Relaxed structures from a DFT study of the reaction C2H5* → H* + C2H4(g) (β-hydride elimination; the group's β H atom goes to a surface Ga atom that is two bonds from its site) at the two atoms of one dimer (Ga-C2H5 and bare As) on otherwise clean GaAs(001)-c(4×4)α

They can include metastable forms and reference structures, such as a clean host or a free molecule. Learned potentials proposed many of the starting structures, and made any amorphous part.

A slab (As35C2Ga27H17), relaxed in r2SCAN+rVV10 with the first 28 atoms held:
81
Lattice="11.2954 0 0 0 11.2954 0 0 0 27.5" pbc="T T F"
H 0.589 0.589 6
H 6.237 0.589 6
H 2.235 2.235 6
H 7.882 2.235 6
H 5.058 5.058 6
H 10.706 5.058 6
H 0.589 6.237 6
H 6.237 6.237 6
H 2.235 7.882 6
H 7.882 7.882 6
H 5.058 10.706 6
H 10.706 10.706 6
As 1.412 1.412 6.994
As 7.06 1.412 6.994
As 4.236 4.236 6.994
As 9.883 4.236 6.994
As 1.412 7.06 6.994
As 7.06 7.06 6.994
As 4.236 9.883 6.994
As 9.883 9.883 6.994
Ga 2.824 0 8.406
Ga 8.472 0 8.406
Ga 0 2.824 8.406
Ga 5.648 2.824 8.406
Ga 2.824 5.648 8.406
Ga 8.472 5.648 8.406
Ga 0 8.472 8.406
Ga 5.648 8.472 8.406
As 9.877 1.433 9.806
As 4.233 1.46 9.82
As 1.46 4.233 9.82
As 7.087 4.219 9.817
As 4.22 7.087 9.817
As 9.887 7.101 9.815
As 1.433 9.877 9.806
As 7.101 9.887 9.815
Ga 0.017 0.017 11.218
Ga 5.695 0.049 11.214
Ga 5.596 5.596 11.199
Ga 0.049 5.695 11.214
Ga 8.586 8.586 11.249
Ga 2.903 2.903 11.278
Ga 8.537 2.864 11.256
Ga 2.864 8.536 11.256
As 7.082 7.082 12.443
As 1.451 1.451 12.575
As 9.995 4.245 12.625
As 4.245 9.995 12.625
As 7.118 1.455 12.661
As 1.455 7.118 12.661
As 9.956 9.956 12.743
As 4.258 4.258 12.778
Ga 8.416 5.637 13.837
Ga 5.637 8.416 13.837
Ga 2.809 0.114 14.094
Ga 0.114 2.809 14.095
Ga 8.631 0.212 14.156
Ga 5.673 2.753 14.167
Ga 2.753 5.672 14.168
Ga 0.211 8.63 14.156
As 9.814 7.084 15.254
As 7.084 9.814 15.254
As 7.081 4.375 15.45
As 4.375 7.08 15.451
As 4.221 1.424 15.633
As 1.425 4.221 15.634
As 10.152 1.367 15.683
As 1.367 10.151 15.683
Ga 9.235 3.536 16.09
Ga 3.536 9.234 16.09
As 10.836 5.359 16.735
As 5.358 10.836 16.734
Ga 6.36 6.359 16.79
As 8.165 8.165 16.754
H 5.103 3.842 18.096
H 3.854 5.077 18.091
C 4.759 4.746 18.607
C 5.832 5.829 18.619
H 6.734 5.492 19.138
H 5.485 6.728 19.136
H 4.469 4.455 19.621

A slab (As35Ga27H13, net moment 1 μB), relaxed in r2SCAN+rVV10 with the first 28 atoms held:
75
Lattice="11.2954 0 0 0 11.2954 0 0 0 27.5" pbc="T T F"
H 0.589 0.589 6
H 6.237 0.589 6
H 2.235 2.235 6
H 7.882 2.235 6
H 5.058 5.058 6
H 10.706 5.058 6
H 0.589 6.237 6
H 6.237 6.237 6
H 2.235 7.882 6
H 7.882 7.882 6
H 5.058 10.706 6
H 10.706 10.706 6
As 1.412 1.412 6.994
As 7.06 1.412 6.994
As 4.236 4.236 6.994
As 9.883 4.236 6.994
As 1.412 7.06 6.994
As 7.06 7.06 6.994
As 4.236 9.883 6.994
As 9.883 9.883 6.994
Ga 2.824 0 8.406
Ga 8.472 0 8.406
Ga 0 2.824 8.406
Ga 5.648 2.824 8.406
Ga 2.824 5.648 8.406
Ga 8.472 5.648 8.406
Ga 0 8.472 8.406
Ga 5.648 8.472 8.406
As 9.875 1.432 9.809
As 4.234 1.463 9.82
As 1.464 4.235 9.821
As 7.089 4.211 9.814
As 4.212 7.093 9.82
As 9.879 7.111 9.817
As 1.434 9.877 9.812
As 7.103 9.884 9.822
Ga 0.031 0.034 11.22
Ga 5.69 0.049 11.206
Ga 8.542 2.867 11.247
Ga 5.622 5.62 11.192
Ga 0.054 5.71 11.196
Ga 2.916 2.912 11.279
Ga 2.872 8.547 11.257
Ga 8.58 8.584 11.265
As 7.097 7.072 12.491
As 1.458 1.478 12.587
As 10 4.249 12.589
As 4.226 10.017 12.628
As 7.108 1.467 12.659
As 1.453 7.129 12.665
As 9.978 9.953 12.746
As 4.283 4.278 12.777
Ga 5.629 8.46 13.826
Ga 8.495 5.619 13.862
Ga 2.834 0.173 14.109
Ga 8.604 0.164 14.12
Ga 0.142 2.897 14.075
Ga 2.722 5.638 14.143
Ga 5.668 2.763 14.179
Ga 0.227 8.642 14.18
As 9.869 7.064 15.287
As 7.066 9.83 15.281
As 9.966 1.622 15.523
As 7.235 4.263 15.477
As 4.266 7.152 15.471
As 4.224 1.471 15.675
As 1.446 4.22 15.664
As 1.349 10.218 15.684
Ga 6.468 6.436 16.152
Ga 3.542 9.375 16.153
As 10.951 5.442 16.833
As 8.165 8.149 16.773
As 5.398 10.903 16.803
Ga 9.216 3.588 16.857
H 8.775 3.255 18.307
